Relaxed point defects in SrY2Te4 (Pnma)

Each is one defect in a periodic cell, named by the atoms that it adds and removes. Nearby atoms may have rearranged, and its site needn't be the most stable one. Unless it was free, the lattice is the bulk crystal's, which may come from another functional.

One Te vacancy (Sr12Te47Y24, charge +2), relaxed in r2SCAN+rVV10:
83
Lattice="0 -13.1938 0 -13.6077 0 0 0 0 -15.9603" pbc="T T T"
Te -11.869 -9.867 -15.424
Te -11.865 -5.497 -15.39
Te -11.868 -1.128 -15.424
Te -8.093 -5.494 -14.729
Te -8.035 -10.017 -14.645
Te -8.036 -0.974 -14.644
Y -1.195 -9.883 -14.456
Y -1.194 -1.107 -14.458
Y -5.82 -12.094 -14.448
Y -1.189 -5.495 -14.448
Y -6.023 -7.699 -14.172
Y -6.021 -3.291 -14.172
Sr -10.589 -12.094 -13.389
Sr -10.333 -7.697 -13.279
Sr -10.332 -3.301 -13.28
Te -4.071 -9.928 -13.175
Te -4.057 -5.496 -13.232
Te -4.07 -1.065 -13.174
Te -0.382 -12.091 -12.535
Te -0.414 -7.701 -12.529
Te -0.417 -3.287 -12.528
Te -7.256 -7.734 -11.403
Te -7.252 -3.254 -11.403
Sr -3.286 -12.092 -10.662
Te -10.774 -9.944 -10.74
Sr -3.49 -7.684 -10.684
Te -10.809 -5.496 -10.706
Sr -3.489 -3.311 -10.682
Te -10.774 -1.05 -10.74
Y -12.774 -7.69 -9.777
Y -12.776 -3.301 -9.779
Y -12.785 -12.093 -9.733
Y -7.951 -5.494 -9.502
Y -8.08 -9.679 -9.299
Y -8.08 -1.315 -9.296
Te -1.251 -9.876 -9.201
Te -1.25 -5.494 -9.229
Te -1.253 -1.111 -9.2
Te -5.12 -9.936 -8.655
Te -5.115 -1.058 -8.655
Te -5.028 -5.499 -8.558
Te -8.572 -12.093 -7.533
Te -8.564 -7.598 -7.314
Te -8.566 -3.394 -7.311
Te -12.301 -7.706 -6.766
Te -12.3 -3.29 -6.768
Te -12.286 -12.094 -6.737
Y -5.653 -12.095 -6.502
Y -5.567 -7.7 -6.47
Y -5.569 -3.294 -6.473
Y -0.771 -9.906 -6.201
Y -0.772 -5.496 -6.235
Y -0.769 -1.087 -6.202
Te -2.785 -12.094 -5.329
Te -2.742 -7.699 -5.3
Te -2.743 -3.291 -5.302
Sr -10.106 -9.895 -5.214
Sr -10.2 -5.496 -5.166
Sr -10.107 -1.099 -5.214
Te -6.43 -9.893 -4.575
Te -6.343 -5.497 -4.551
Te -6.435 -1.103 -4.575
Te -13.204 -9.891 -3.428
Te -13.237 -5.501 -3.435
Te -13.203 -1.106 -3.428
Te -9.591 -12.095 -2.677
Sr -3.237 -9.88 -2.749
Te -9.587 -7.69 -2.667
Sr -3.278 -5.494 -2.719
Te -9.589 -3.304 -2.663
Sr -3.239 -1.107 -2.749
Y -7.619 -9.877 -1.769
Y -7.572 -5.499 -1.778
Y -7.619 -1.119 -1.768
Y -12.471 -12.094 -1.514
Y -12.471 -7.675 -1.503
Y -12.473 -3.32 -1.504
Te -5.494 -12.094 -1.4
Te -5.518 -7.721 -1.208
Te -5.521 -3.278 -1.21
Te -1.789 -7.693 -0.553
Te -1.792 -3.298 -0.553
Te -1.797 -12.091 -0.546

One Sr vacancy (Sr11Te48Y24, charge -2), relaxed in r2SCAN+rVV10:
83
Lattice="0 -13.1938 0 -13.6077 0 0 0 0 -15.9603" pbc="T T T"
Te -11.862 -9.898 -15.394
Te -11.85 -5.497 -15.369
Te -11.858 -1.096 -15.398
Te -8.11 -9.878 -14.76
Te -8.111 -1.103 -14.759
Te -8.124 -5.492 -14.741
Y -1.161 -9.9 -14.473
Y -1.181 -5.493 -14.464
Y -1.158 -1.086 -14.472
Y -6.112 -12.086 -14.163
Y -6.053 -7.703 -14.205
Y -6.053 -3.275 -14.206
Te -4.057 -9.878 -13.305
Te -4.049 -5.49 -13.27
Te -4.057 -1.106 -13.304
Sr -10.348 -7.821 -13.226
Sr -10.346 -3.171 -13.228
Te -0.599 -12.087 -12.505
Te -0.447 -7.692 -12.528
Te -0.449 -3.292 -12.527
Te -7.229 -7.691 -11.405
Te -7.23 -3.296 -11.405
Te -7.081 -12.09 -11.333
Sr -3.584 -12.09 -10.728
Sr -3.531 -7.704 -10.72
Te -10.857 -5.495 -10.713
Sr -3.53 -3.283 -10.721
Te -10.847 -9.874 -10.59
Te -10.848 -1.116 -10.589
Y -12.801 -12.09 -9.853
Y -12.822 -7.707 -9.759
Y -12.821 -3.281 -9.758
Y -7.992 -9.904 -9.493
Y -8.008 -5.493 -9.488
Y -7.991 -1.082 -9.493
Te -1.305 -9.889 -9.195
Te -1.309 -5.492 -9.191
Te -1.306 -1.094 -9.197
Te -5.062 -5.495 -8.566
Te -5.041 -9.877 -8.53
Te -5.039 -1.113 -8.531
Te -8.543 -12.088 -7.384
Te -8.55 -7.685 -7.395
Te -8.55 -3.299 -7.395
Te -12.314 -12.093 -6.798
Te -12.309 -3.309 -6.75
Te -12.309 -7.686 -6.75
Y -5.615 -12.092 -6.48
Y -5.624 -7.691 -6.484
Y -5.624 -3.3 -6.484
Y -0.766 -9.898 -6.204
Y -0.776 -5.496 -6.192
Y -0.766 -1.093 -6.206
Te -2.754 -12.092 -5.27
Sr -10.09 -9.894 -5.274
Te -2.76 -7.696 -5.275
Sr -10.079 -5.494 -5.262
Te -2.759 -3.293 -5.275
Sr -10.09 -1.094 -5.274
Te -6.357 -9.89 -4.546
Te -6.365 -5.495 -4.548
Te -6.357 -1.099 -4.546
Te -13.168 -9.906 -3.437
Te -13.175 -5.5 -3.422
Te -13.168 -1.089 -3.438
Te -9.548 -12.093 -2.732
Sr -3.269 -9.89 -2.711
Te -9.564 -7.696 -2.714
Sr -3.264 -5.492 -2.719
Te -9.564 -3.297 -2.715
Sr -3.27 -1.095 -2.711
Y -7.574 -9.896 -1.757
Y -7.588 -5.499 -1.774
Y -7.575 -1.101 -1.756
Y -12.392 -12.093 -1.454
Y -12.429 -7.715 -1.47
Y -12.43 -3.28 -1.472
Te -5.494 -12.094 -1.212
Te -5.496 -7.681 -1.243
Te -5.496 -3.314 -1.243
Te -1.746 -12.09 -0.6
Te -1.767 -7.682 -0.582
Te -1.767 -3.303 -0.582

One Y vacancy (Sr12Te48Y23, charge -3), relaxed in r2SCAN+rVV10:
83
Lattice="0 -13.1938 0 -13.6077 0 0 0 0 -15.9603" pbc="T T T"
Te -11.837 -9.899 -15.402
Te -11.842 -5.5 -15.395
Te -11.839 -1.099 -15.403
Te -8.09 -5.495 -14.752
Te -8.108 -9.887 -14.744
Te -8.109 -1.099 -14.743
Y -1.178 -5.496 -14.473
Y -1.151 -9.966 -14.405
Y -1.153 -1.025 -14.407
Y -6.015 -7.705 -14.163
Y -6.018 -3.281 -14.162
Y -6.049 -12.089 -14.138
Te -4.04 -9.906 -13.251
Te -4.033 -5.495 -13.271
Sr -10.312 -7.702 -13.191
Sr -10.314 -3.298 -13.189
Te -4.041 -1.084 -13.25
Sr -10.515 -12.098 -13.066
Te -0.436 -7.683 -12.551
Te -0.434 -3.307 -12.554
Te -0.389 -12.092 -12.481
Te -7.272 -12.095 -11.409
Te -7.167 -7.671 -11.389
Te -7.171 -3.325 -11.39
Te -10.84 -9.834 -10.723
Sr -3.483 -7.708 -10.652
Te -10.855 -5.5 -10.663
Sr -3.483 -3.288 -10.655
Te -10.841 -1.161 -10.719
Sr -3.286 -12.095 -10.649
Y -12.833 -7.788 -9.769
Y -12.833 -3.21 -9.769
Y -8.089 -9.889 -9.517
Y -8.01 -5.498 -9.47
Y -8.088 -1.106 -9.517
Te -1.335 -9.825 -9.202
Te -1.264 -5.496 -9.224
Te -1.338 -1.171 -9.202
Te -5.112 -9.912 -8.583
Te -5.113 -1.09 -8.585
Te -5.046 -5.498 -8.538
Te -8.573 -12.094 -7.409
Te -8.547 -7.695 -7.378
Te -8.548 -3.299 -7.379
Te -12.301 -12.095 -6.787
Te -12.309 -7.684 -6.753
Te -12.308 -3.312 -6.753
Y -5.644 -12.097 -6.523
Y -5.603 -7.723 -6.497
Y -5.604 -3.274 -6.497
Y -0.737 -9.959 -6.293
Y -0.737 -1.034 -6.295
Y -0.792 -5.496 -6.232
Te -2.778 -12.093 -5.297
Sr -10.173 -9.938 -5.297
Te -2.747 -7.705 -5.271
Sr -10.1 -5.497 -5.277
Te -2.748 -3.286 -5.269
Sr -10.173 -1.055 -5.296
Te -6.349 -5.499 -4.558
Te -6.355 -9.905 -4.544
Te -6.358 -1.091 -4.543
Te -13.209 -9.883 -3.423
Te -13.179 -5.5 -3.431
Te -13.211 -1.117 -3.422
Te -9.565 -12.096 -2.7
Sr -3.24 -9.894 -2.741
Te -9.569 -7.703 -2.712
Sr -3.246 -5.494 -2.723
Te -9.57 -3.297 -2.711
Sr -3.241 -1.093 -2.74
Y -7.574 -9.901 -1.782
Y -7.575 -5.502 -1.801
Y -7.576 -1.104 -1.781
Y -12.44 -12.095 -1.508
Y -12.448 -7.707 -1.49
Y -12.449 -3.29 -1.49
Te -5.505 -12.098 -1.198
Te -5.501 -7.698 -1.22
Te -5.501 -3.303 -1.22
Te -1.766 -12.091 -0.599
Te -1.763 -7.711 -0.564
Te -1.764 -3.28 -0.564

One Y vacancy (Sr12Te48Y23, charge -2, atomic moments summing to 0.6 μB), relaxed in r2SCAN+rVV10:
83
Lattice="0 -13.1938 0 -13.6077 0 0 0 0 -15.9603" pbc="T T T"
Te -11.846 -9.899 -15.396
Te -11.842 -5.497 -15.398
Te -11.845 -1.096 -15.396
Te -8.11 -9.89 -14.737
Te -8.091 -5.494 -14.748
Te -8.11 -1.095 -14.736
Y -1.177 -5.494 -14.478
Y -1.161 -9.961 -14.405
Y -1.158 -1.029 -14.403
Y -6.018 -7.707 -14.173
Y -6.02 -3.282 -14.17
Y -6.049 -12.091 -14.144
Te -4.033 -5.495 -13.28
Te -4.044 -9.906 -13.244
Sr -10.316 -7.7 -13.199
Sr -10.311 -3.292 -13.194
Te -4.043 -1.084 -13.248
Sr -10.498 -12.095 -13.074
Te -0.423 -7.679 -12.552
Te -0.428 -3.309 -12.552
Te -0.375 -12.088 -12.469
Te -7.263 -12.092 -11.404
Te -7.169 -7.672 -11.39
Te -7.165 -3.325 -11.39
Sr -3.313 -12.102 -10.668
Te -10.845 -9.834 -10.711
Sr -3.492 -7.702 -10.673
Te -10.849 -5.496 -10.663
Sr -3.493 -3.292 -10.673
Te -10.842 -1.151 -10.721
Y -12.821 -7.766 -9.766
Y -12.82 -3.22 -9.767
Y -8.079 -9.882 -9.518
Y -8.001 -5.496 -9.468
Y -8.088 -1.112 -9.522
Te -1.341 -9.84 -9.218
Te -1.271 -5.491 -9.226
Te -1.335 -1.159 -9.213
Te -5.084 -9.914 -8.584
Te -5.097 -1.093 -8.589
Te -5.038 -5.503 -8.542
Te -8.588 -12.09 -7.418
Te -8.55 -7.695 -7.383
Te -8.553 -3.298 -7.383
Te -12.313 -12.103 -6.735
Te -12.307 -7.688 -6.747
Te -12.307 -3.313 -6.744
Y -5.643 -12.102 -6.52
Y -5.607 -7.718 -6.493
Y -5.608 -3.28 -6.499
Y -0.76 -9.935 -6.288
Y -0.765 -1.061 -6.296
Y -0.795 -5.494 -6.231
Te -2.777 -12.095 -5.303
Sr -10.149 -9.927 -5.286
Te -2.752 -7.707 -5.275
Sr -10.095 -5.498 -5.27
Te -2.756 -3.295 -5.269
Sr -10.147 -1.07 -5.284
Te -6.364 -9.909 -4.55
Te -6.358 -5.499 -4.56
Te -6.367 -1.093 -4.549
Te -13.215 -9.894 -3.426
Te -13.19 -5.498 -3.428
Te -13.213 -1.103 -3.431
Te -9.565 -12.097 -2.699
Sr -3.247 -9.897 -2.735
Te -9.567 -7.705 -2.71
Sr -3.246 -5.496 -2.716
Te -9.567 -3.297 -2.71
Sr -3.249 -1.094 -2.735
Y -7.572 -9.901 -1.776
Y -7.574 -5.501 -1.795
Y -7.574 -1.102 -1.774
Y -12.437 -12.096 -1.498
Y -12.442 -7.705 -1.495
Y -12.441 -3.289 -1.494
Te -5.502 -12.099 -1.2
Te -5.499 -7.7 -1.224
Te -5.498 -3.304 -1.223
Te -1.765 -12.091 -0.596
Te -1.758 -7.718 -0.567
Te -1.758 -3.27 -0.568

One interstitial Te atom (Sr12Te49Y24, charge -2), relaxed in r2SCAN+rVV10:
85
Lattice="0 -13.1938 0 -13.6077 0 0 0 0 -15.9603" pbc="T T T"
Te -4.389 -1.099 -15.843
Te -11.833 -9.867 -15.392
Te -11.832 -5.527 -15.392
Te -12.058 -1.098 -15.305
Te -8.083 -9.918 -14.651
Te -8.082 -5.475 -14.655
Te -8.175 -1.098 -14.731
Y -1.183 -9.912 -14.472
Y -1.183 -5.48 -14.469
Y -1.641 -1.1 -14.526
Y -5.877 -12.216 -14.228
Y -6.012 -7.696 -14.207
Y -5.877 -3.176 -14.223
Sr -10.336 -12.112 -13.269
Sr -10.332 -3.287 -13.271
Te -4.028 -9.906 -13.237
Sr -10.27 -7.699 -13.248
Te -4.029 -5.49 -13.232
Te -0.503 -12.141 -12.573
Te -0.504 -3.246 -12.575
Te -4.124 -1.101 -12.56
Te -0.427 -7.696 -12.545
Te -7.266 -12.076 -11.435
Te -7.197 -7.697 -11.397
Te -7.267 -3.32 -11.435
Te -10.862 -9.908 -10.702
Sr -3.545 -7.701 -10.703
Te -10.865 -5.489 -10.703
Te -10.855 -1.102 -10.68
Sr -3.541 -12.007 -10.501
Sr -3.535 -3.391 -10.504
Y -12.874 -12.103 -9.836
Y -12.818 -7.698 -9.785
Y -12.874 -3.292 -9.837
Y -7.989 -9.91 -9.503
Y -7.99 -5.484 -9.503
Y -7.949 -1.099 -9.524
Te -1.29 -9.865 -9.188
Te -1.29 -5.527 -9.186
Te -1.314 -1.1 -9.189
Te -5.08 -9.868 -8.505
Te -5.08 -5.533 -8.51
Te -5.075 -1.101 -8.455
Te -8.605 -7.696 -7.455
Te -8.563 -12.118 -7.427
Te -8.56 -3.276 -7.428
Te -12.306 -12.101 -6.816
Te -12.292 -7.7 -6.777
Te -12.309 -3.297 -6.816
Y -5.663 -12.071 -6.431
Y -5.706 -7.698 -6.441
Y -5.661 -3.328 -6.438
Y -0.742 -9.887 -6.191
Y -0.743 -5.51 -6.189
Y -0.747 -1.1 -6.219
Te -2.75 -12.065 -5.343
Sr -10.062 -9.951 -5.303
Te -2.777 -7.699 -5.334
Sr -10.062 -5.441 -5.304
Te -2.748 -3.328 -5.347
Sr -10.051 -1.1 -5.235
Te -6.513 -9.871 -4.562
Te -6.506 -5.523 -4.561
Te -6.272 -1.107 -4.491
Te -13.142 -9.923 -3.452
Te -13.14 -5.471 -3.45
Te -13.153 -1.101 -3.454
Te -9.735 -7.7 -2.859
Sr -3.324 -9.844 -2.757
Sr -3.322 -5.546 -2.761
Sr -3.08 -1.099 -2.842
Te -9.502 -12.185 -2.685
Te -9.503 -3.213 -2.683
Y -7.842 -9.795 -1.719
Y -7.842 -5.603 -1.726
Y -7.134 -1.107 -1.624
Y -12.336 -12.117 -1.482
Y -12.511 -7.696 -1.506
Y -12.339 -3.271 -1.479
Te -5.64 -11.641 -1.334
Te -5.628 -7.702 -1.251
Te -5.636 -3.764 -1.32
Te -1.658 -11.977 -0.695
Te -1.66 -3.42 -0.698
Te -1.821 -7.694 -0.577

One interstitial Te atom (Sr12Te49Y24, charge -1, atomic moments summing to 0.7 μB), relaxed in r2SCAN+rVV10:
85
Lattice="0 -13.1938 0 -13.6077 0 0 0 0 -15.9603" pbc="T T T"
Te -4.463 -1.256 -15.954
Te -11.85 -9.881 -15.395
Te -11.833 -5.531 -15.395
Te -12.046 -1.109 -15.314
Te -8.098 -5.472 -14.657
Te -8.191 -1.108 -14.733
Te -8.101 -9.916 -14.65
Y -1.195 -9.922 -14.454
Y -1.181 -5.497 -14.47
Y -1.578 -1.142 -14.54
Y -5.938 -12.214 -14.213
Y -6.02 -7.7 -14.193
Y -5.948 -3.217 -14.182
Sr -10.36 -12.109 -13.258
Sr -10.356 -3.292 -13.256
Te -4.049 -9.916 -13.235
Sr -10.296 -7.703 -13.238
Te -4.035 -5.482 -13.244
Te -4.107 -1.057 -12.65
Te -0.494 -12.163 -12.58
Te -0.503 -3.262 -12.575
Te -0.43 -7.702 -12.544
Te -7.27 -12.071 -11.429
Te -7.204 -7.687 -11.39
Te -7.256 -3.31 -11.409
Te -10.86 -9.904 -10.691
Sr -3.553 -7.696 -10.7
Te -10.857 -5.488 -10.692
Te -10.853 -1.103 -10.677
Sr -3.547 -12 -10.501
Sr -3.548 -3.368 -10.533
Y -12.872 -12.101 -9.835
Y -12.821 -7.694 -9.781
Y -12.869 -3.293 -9.829
Y -7.99 -9.899 -9.492
Y -7.99 -5.484 -9.482
Y -7.959 -1.088 -9.507
Te -1.293 -9.865 -9.196
Te -1.298 -5.519 -9.202
Te -1.316 -1.1 -9.205
Te -5.08 -9.853 -8.495
Te -5.076 -5.52 -8.5
Te -5.074 -1.089 -8.469
Te -8.557 -12.108 -7.409
Te -8.592 -7.689 -7.431
Te -8.552 -3.267 -7.408
Te -12.297 -12.098 -6.818
Te -12.282 -7.702 -6.778
Te -12.298 -3.297 -6.815
Y -5.654 -12.062 -6.431
Y -5.693 -7.685 -6.425
Y -5.648 -3.31 -6.441
Y -0.732 -9.886 -6.204
Y -0.733 -5.513 -6.212
Y -0.738 -1.098 -6.242
Te -2.737 -12.058 -5.36
Te -2.733 -3.331 -5.362
Sr -10.059 -9.94 -5.298
Te -2.766 -7.701 -5.342
Sr -10.067 -5.441 -5.307
Sr -10.063 -1.09 -5.245
Te -6.486 -9.868 -4.536
Te -6.468 -5.492 -4.515
Te -6.232 -1.093 -4.472
Te -13.146 -5.478 -3.455
Te -13.144 -1.105 -3.462
Te -13.16 -9.933 -3.44
Sr -3.022 -1.092 -2.893
Sr -3.32 -9.845 -2.773
Te -9.729 -7.684 -2.829
Sr -3.236 -5.56 -2.789
Te -9.516 -12.171 -2.673
Te -9.489 -3.207 -2.687
Y -7.828 -9.793 -1.714
Y -7.846 -5.602 -1.723
Y -7.223 -1.073 -1.66
Y -12.37 -12.125 -1.477
Y -12.524 -7.704 -1.499
Y -12.328 -3.283 -1.49
Te -5.617 -11.638 -1.279
Te -5.565 -3.725 -1.321
Te -5.627 -7.665 -1.242
Te -1.716 -12.013 -0.667
Te -1.642 -3.428 -0.708
Te -1.829 -7.711 -0.571

One interstitial Sr atom (Sr13Te48Y24, charge +2), relaxed in r2SCAN+rVV10:
85
Lattice="0 -13.1938 0 -13.6077 0 0 0 0 -15.9603" pbc="T T T"
Sr -9.596 -3.303 -15.955
Te -11.79 -9.896 -15.376
Te -11.901 -5.424 -15.4
Te -11.899 -1.176 -15.403
Te -8.001 -5.624 -14.75
Te -8.005 -0.973 -14.751
Te -8.063 -9.895 -14.745
Y -1.112 -9.895 -14.456
Y -1.214 -5.503 -14.416
Y -1.212 -1.093 -14.417
Y -5.938 -12.015 -14.159
Y -5.937 -7.776 -14.158
Y -5.961 -3.297 -14.15
Sr -10.33 -12.1 -13.195
Te -3.952 -9.896 -13.214
Sr -10.329 -7.693 -13.196
Te -4.043 -5.498 -13.212
Te -4.043 -1.099 -13.213
Sr -10.554 -3.297 -12.725
Te -0.371 -12.106 -12.537
Te -0.373 -7.681 -12.535
Te -0.413 -3.296 -12.484
Te -7.237 -12.104 -11.432
Te -7.235 -7.688 -11.432
Te -7.326 -3.299 -11.45
Sr -3.527 -12.097 -10.669
Te -10.853 -9.893 -10.677
Sr -3.524 -7.697 -10.668
Sr -3.512 -3.3 -10.659
Te -10.878 -5.543 -10.496
Te -10.876 -1.052 -10.493
Y -12.86 -12.048 -9.732
Y -12.861 -7.739 -9.732
Y -12.903 -3.297 -9.644
Y -7.992 -9.896 -9.508
Y -7.96 -5.503 -9.469
Y -7.958 -1.094 -9.468
Te -1.337 -9.894 -9.185
Te -1.318 -5.517 -9.208
Te -1.318 -1.074 -9.209
Te -5.063 -9.898 -8.595
Te -5.037 -5.509 -8.576
Te -5.036 -1.094 -8.577
Te -8.547 -12.077 -7.423
Te -8.548 -7.713 -7.423
Te -8.533 -3.299 -7.407
Te -12.321 -12.082 -6.752
Te -12.322 -7.712 -6.752
Te -12.337 -3.3 -6.696
Y -5.613 -12.063 -6.514
Y -5.614 -7.732 -6.514
Y -5.581 -3.301 -6.541
Y -0.786 -9.895 -6.191
Y -0.818 -5.515 -6.224
Y -0.818 -1.082 -6.225
Sr -10.094 -5.545 -5.381
Sr -10.094 -1.053 -5.381
Te -2.771 -12.083 -5.282
Sr -10.067 -9.896 -5.297
Te -2.772 -7.707 -5.284
Te -2.755 -3.298 -5.26
Te -6.361 -9.897 -4.555
Te -6.316 -5.496 -4.613
Te -6.317 -1.103 -4.614
Te -13.224 -5.598 -3.456
Te -13.228 -1.005 -3.455
Te -13.175 -9.897 -3.415
Te -9.599 -3.301 -2.982
Te -9.561 -12.092 -2.733
Sr -3.195 -9.894 -2.72
Te -9.561 -7.707 -2.73
Sr -3.259 -5.518 -2.734
Sr -3.259 -1.076 -2.734
Y -7.451 -5.667 -1.927
Y -7.454 -0.948 -1.928
Y -7.575 -9.903 -1.799
Y -12.743 -3.3 -1.678
Y -12.404 -12.065 -1.488
Y -12.405 -7.728 -1.487
Te -5.434 -12.048 -1.217
Te -5.433 -7.757 -1.217
Te -5.629 -3.304 -1.227
Te -1.719 -12.101 -0.541
Te -1.718 -7.688 -0.539
Te -1.901 -3.297 -0.519

One interstitial Y atom (Sr12Te48Y25, charge +3), relaxed in r2SCAN+rVV10:
85
Lattice="0 -13.1938 0 -13.6077 0 0 0 0 -15.9603" pbc="T T T"
Te -11.79 -9.897 -15.378
Te -11.847 -5.348 -15.432
Te -11.844 -1.248 -15.433
Te -8.076 -5.511 -14.772
Te -8.079 -1.086 -14.77
Te -8.088 -9.896 -14.745
Y -1.115 -9.896 -14.461
Y -1.203 -5.489 -14.412
Y -1.201 -1.108 -14.415
Y -5.974 -12.02 -14.15
Y -5.92 -3.297 -14.159
Y -5.974 -7.77 -14.148
Te -3.978 -9.896 -13.251
Sr -10.365 -12.093 -13.169
Sr -10.362 -7.705 -13.167
Te -4.042 -5.516 -13.229
Te -4.04 -1.08 -13.234
Sr -10.483 -3.302 -12.665
Te -0.346 -12.118 -12.556
Te -0.348 -7.67 -12.553
Te -0.385 -3.296 -12.491
Te -7.264 -12.122 -11.448
Te -7.262 -7.671 -11.447
Te -7.271 -3.3 -11.442
Sr -3.531 -12.09 -10.674
Te -10.862 -9.895 -10.663
Sr -3.528 -7.704 -10.674
Sr -3.517 -3.298 -10.664
Te -10.87 -5.551 -10.475
Te -10.87 -1.046 -10.479
Y -12.866 -12.052 -9.725
Y -12.867 -7.738 -9.725
Y -12.896 -3.297 -9.637
Y -7.997 -9.896 -9.515
Y -7.954 -5.497 -9.457
Y -7.954 -1.101 -9.458
Te -1.341 -9.894 -9.197
Te -1.318 -5.514 -9.217
Te -1.318 -1.076 -9.217
Te -5.075 -9.898 -8.602
Te -5.031 -5.516 -8.573
Te -5.031 -1.085 -8.574
Te -8.546 -12.073 -7.428
Te -8.545 -7.718 -7.427
Te -8.532 -3.299 -7.394
Te -12.327 -12.077 -6.751
Te -12.329 -7.718 -6.751
Te -12.335 -3.3 -6.686
Y -5.566 -3.3 -6.551
Y -5.615 -12.06 -6.512
Y -5.615 -7.735 -6.512
Y -0.8 -9.896 -6.199
Y -0.822 -5.518 -6.232
Y -0.822 -1.081 -6.232
Sr -10.093 -5.56 -5.39
Sr -10.093 -1.039 -5.39
Te -2.775 -12.088 -5.272
Sr -10.065 -9.896 -5.306
Te -2.774 -7.703 -5.274
Te -2.75 -3.299 -5.248
Te -6.353 -5.485 -4.625
Te -6.352 -1.113 -4.624
Te -6.344 -9.897 -4.541
Te -13.19 -5.609 -3.467
Te -13.192 -0.993 -3.468
Te -13.168 -9.897 -3.42
Te -9.61 -3.301 -2.852
Te -9.548 -12.093 -2.736
Sr -3.177 -9.894 -2.714
Te -9.548 -7.705 -2.735
Sr -3.267 -5.519 -2.738
Sr -3.265 -1.076 -2.737
Y -7.429 -5.681 -1.932
Y -7.429 -0.928 -1.931
Y -7.57 -9.901 -1.798
Y -12.808 -3.298 -1.701
Y -12.387 -12.052 -1.502
Y -12.387 -7.741 -1.502
Te -5.429 -12.049 -1.188
Te -5.429 -7.752 -1.186
Te -5.622 -3.303 -1.239
Te -1.69 -12.124 -0.543
Te -1.691 -7.664 -0.542
Te -1.929 -3.298 -0.508
Y -9.652 -3.3 -0.008

One interstitial Y atom (Sr12Te48Y25, charge +2, atomic moments summing to 0.6 μB), relaxed in r2SCAN+rVV10:
85
Lattice="0 -13.1938 0 -13.6077 0 0 0 0 -15.9603" pbc="T T T"
Te -11.798 -9.898 -15.379
Te -11.843 -5.404 -15.386
Te -11.843 -1.196 -15.378
Te -8.08 -5.533 -14.782
Te -8.079 -1.06 -14.784
Te -8.088 -9.893 -14.745
Y -1.123 -9.895 -14.457
Y -1.196 -5.48 -14.429
Y -1.197 -1.118 -14.428
Y -5.981 -12.04 -14.167
Y -5.981 -7.743 -14.164
Y -5.988 -3.295 -14.18
Te -3.992 -9.895 -13.257
Sr -10.361 -12.09 -13.182
Sr -10.36 -7.71 -13.182
Te -4.041 -5.501 -13.246
Te -4.044 -1.095 -13.242
Sr -10.479 -3.305 -12.685
Te -0.381 -12.114 -12.544
Te -0.376 -7.673 -12.541
Te -0.386 -3.298 -12.488
Te -7.264 -12.119 -11.446
Te -7.263 -7.674 -11.444
Te -7.287 -3.301 -11.435
Sr -3.53 -12.098 -10.697
Te -10.867 -9.897 -10.664
Sr -3.524 -7.697 -10.699
Sr -3.515 -3.3 -10.69
Te -10.874 -5.553 -10.479
Te -10.875 -1.047 -10.483
Y -12.876 -12.054 -9.73
Y -12.876 -7.739 -9.728
Y -12.9 -3.299 -9.643
Y -7.999 -9.896 -9.515
Y -7.958 -5.5 -9.456
Y -7.958 -1.098 -9.456
Te -1.349 -9.895 -9.186
Te -1.32 -5.514 -9.203
Te -1.322 -1.081 -9.203
Te -5.072 -9.898 -8.611
Te -5.033 -5.515 -8.578
Te -5.032 -1.089 -8.578
Te -8.552 -12.075 -7.422
Te -8.55 -7.717 -7.423
Te -8.536 -3.299 -7.394
Te -12.321 -12.08 -6.755
Te -12.324 -7.715 -6.753
Te -12.331 -3.301 -6.695
Y -5.613 -12.059 -6.518
Y -5.613 -7.734 -6.516
Y -5.574 -3.302 -6.546
Y -0.79 -9.896 -6.189
Y -0.812 -5.516 -6.211
Y -0.813 -1.083 -6.212
Sr -10.101 -5.553 -5.369
Sr -10.103 -1.046 -5.368
Te -2.773 -12.084 -5.274
Sr -10.07 -9.895 -5.293
Te -2.774 -7.707 -5.276
Te -2.755 -3.299 -5.259
Te -6.352 -9.897 -4.551
Te -6.341 -5.496 -4.628
Te -6.338 -1.104 -4.627
Te -13.195 -5.589 -3.455
Te -13.197 -1.014 -3.455
Te -13.168 -9.898 -3.41
Te -9.547 -3.303 -2.896
Te -9.55 -12.092 -2.732
Sr -3.184 -9.892 -2.706
Te -9.552 -7.705 -2.731
Sr -3.25 -5.509 -2.73
Sr -3.244 -1.085 -2.729
Y -7.453 -5.644 -1.928
Y -7.447 -0.959 -1.93
Y -7.57 -9.898 -1.793
Y -12.656 -3.3 -1.639
Y -12.391 -12.076 -1.491
Y -12.392 -7.72 -1.49
Te -5.434 -12.056 -1.207
Te -5.436 -7.739 -1.206
Te -5.592 -3.302 -1.242
Te -1.699 -12.12 -0.541
Te -1.699 -7.67 -0.541
Te -1.863 -3.298 -0.536
Y -9.687 -3.297 -0.01
